Relaxed structures: CdTe/Cd0.125Mg0.875Te on CdTe(110)

Each layer is strained to the substrate's lattice, and an alloy is one quasirandom cell.

Bulk Cd0.125Mg0.875Te, strained in its (110) plane (2 Cd, 14 Mg and 16 Te atoms), relaxed in r2SCAN+rVV10:
32
Lattice="9.232 0 0 0 13.056 0 0 0 9.0544" pbc="T T T"
Te 6.924 4.908 1.131
Mg 4.617 6.52 1.131
Mg 9.23 6.52 1.131
Te 2.336 11.415 1.133
Te 6.893 11.411 1.133
Mg 4.615 13.05 1.134
Cd 9.23 13.033 1.143
Te 2.307 4.927 1.158
Te 4.616 1.645 3.395
Te 9.231 1.663 3.426
Mg 2.309 3.251 3.394
Mg 6.922 3.257 3.395
Te -0.001 8.174 3.394
Te 4.616 8.171 3.395
Mg 2.308 9.779 3.398
Mg 6.924 9.778 3.398
Te 2.309 4.931 5.628
Te 6.924 4.91 5.658
Mg 4.619 6.52 5.658
Mg 9.23 6.521 5.658
Te 2.308 11.435 5.659
Te 6.923 11.432 5.658
Mg 0 13.037 5.658
Mg 4.616 13.042 5.655
Te 4.645 1.623 7.92
Te 9.208 1.641 7.901
Cd 2.315 3.254 7.92
Mg 6.923 3.26 7.922
Te 0 8.172 7.922
Te 4.615 8.17 7.921
Mg 2.308 9.78 7.921
Mg 6.924 9.778 7.92

A superlattice of the two layers (36 Cd, 28 Mg and 64 Te atoms), relaxed in r2SCAN:
128
Lattice="9.232 0 0 0 13.056 0 0 0 36.5728" pbc="T T T"
Te 2.308 4.899 1.14
Te 6.924 4.879 1.109
Cd 4.622 6.536 1.124
Cd 9.226 6.535 1.123
Te 2.308 11.401 1.107
Te 6.924 11.395 1.111
Cd 4.617 13.047 1.126
Cd 9.23 13.046 1.129
Te -0.001 1.622 3.442
Te 4.617 1.621 3.441
Cd 2.308 3.258 3.448
Cd 6.924 3.262 3.437
Te 0 8.152 3.446
Te 4.616 8.153 3.447
Cd 2.308 9.792 3.439
Cd 6.924 9.79 3.443
Te 2.308 4.888 5.762
Te 6.924 4.887 5.756
Cd 0 6.523 5.761
Cd 4.616 6.523 5.761
Te 2.308 11.417 5.757
Te 6.924 11.417 5.759
Cd 0 13.052 5.76
Cd 4.616 13.052 5.76
Te 0 1.625 8.074
Te 4.616 1.624 8.076
Cd 2.308 3.26 8.077
Cd 6.924 3.261 8.073
Te 0 8.153 8.076
Te 4.616 8.153 8.075
Cd 2.308 9.789 8.073
Cd 6.924 9.789 8.074
Te 2.308 4.889 10.391
Te 6.924 4.888 10.389
Cd 0 6.524 10.392
Cd 4.616 6.525 10.391
Te 2.308 11.416 10.389
Te 6.924 11.416 10.39
Cd 0 13.051 10.388
Cd 4.616 13.052 10.392
Te 0 1.623 12.703
Te 4.616 1.622 12.709
Cd 2.308 3.258 12.703
Cd 6.924 3.258 12.703
Te 0 8.153 12.708
Te 4.616 8.153 12.706
Cd 2.308 9.788 12.705
Cd 6.924 9.788 12.705
Te 2.308 4.888 15.017
Te 6.924 4.887 15.018
Cd -0.001 6.527 15.024
Cd 4.616 6.525 15.02
Te 2.309 11.413 15.023
Te 6.923 11.413 15.023
Cd 0 13.049 15.017
Cd 4.616 13.053 15.027
Te 0 1.632 17.326
Cd 2.313 3.268 17.337
Cd 6.919 3.27 17.342
Cd 2.309 9.783 17.339
Cd 6.923 9.783 17.338
Te 4.616 1.614 17.355
Te 0 8.137 17.356
Te 4.616 8.132 17.352
Mg 4.616 0.003 19.627
Te 2.308 4.933 19.639
Te 6.924 4.933 19.647
Mg 0 6.517 19.626
Mg 4.616 6.517 19.624
Te 2.34 11.434 19.647
Te 6.892 11.436 19.645
Cd 0 13.045 19.633
Te -0.001 1.681 21.916
Te 4.617 1.655 21.879
Mg 2.315 3.256 21.87
Mg 6.918 3.262 21.884
Te -0.001 8.182 21.874
Te 4.618 8.178 21.874
Mg 2.309 9.773 21.888
Mg 6.924 9.774 21.884
Te 2.31 4.947 24.094
Te 6.923 4.923 24.136
Mg 4.623 6.529 24.13
Mg 9.226 6.528 24.129
Te 2.31 11.439 24.135
Te 6.923 11.436 24.131
Mg 0 13.031 24.127
Mg 4.617 13.041 24.123
Te 4.649 1.626 26.385
Te 9.202 1.649 26.36
Cd 2.315 3.262 26.383
Mg 6.919 3.273 26.391
Te -0.001 8.178 26.388
Te 4.616 8.175 26.387
Mg 2.308 9.777 26.384
Mg 6.923 9.777 26.383
Mg 4.622 6.527 28.647
Mg 9.226 6.527 28.646
Te 2.339 11.414 28.649
Te 6.888 11.41 28.649
Te 2.308 4.941 28.677
Te 6.923 4.918 28.65
Cd 9.229 13.037 28.658
Mg 4.615 13.053 28.652
Te 4.617 1.653 30.902
Te 9.23 1.675 30.94
Mg 2.313 3.254 30.904
Mg 6.918 3.265 30.907
Te 4.617 8.178 30.905
Te 9.23 8.182 30.901
Mg 2.309 9.776 30.912
Mg 6.923 9.777 30.912
Te 2.309 4.947 33.125
Mg 4.616 13.039 33.146
Te 6.923 4.922 33.161
Mg 4.622 6.525 33.159
Mg 9.226 6.525 33.155
Te 2.309 11.443 33.158
Te 6.923 11.439 33.158
Mg -0.001 13.033 33.159
Te 4.648 1.641 35.389
Te 9.202 1.642 35.396
Cd 2.309 3.254 35.409
Mg 6.925 3.265 35.411
Te 0 8.198 35.39
Te 4.616 8.199 35.393
Mg 2.308 9.783 35.409
Mg 6.924 9.782 35.41
